Relaxed crystal structures

Ba5Ge2N6 (C2/c), relaxed in HSE06:
{"group": "C2/c", "cell": {"a": 10.622, "b": 7.029, "c": 14.197, "beta": 99.55}, "sites": [["Ba", "4e", 0, 0.1119, 0.25], ["Ba", "8f", 0.0515, 0.2308, 0.9928], ["Ba", "8f", 0.1559, 0.4273, 0.7119], ["Ge", "8f", 0.2248, 0.3673, 0.425], ["N", "8f", 0.0631, 0.455, 0.3759], ["N", "8f", 0.1497, 0.0626, 0.6477], ["N", "8f", 0.2128, 0.0899, 0.4422]]}
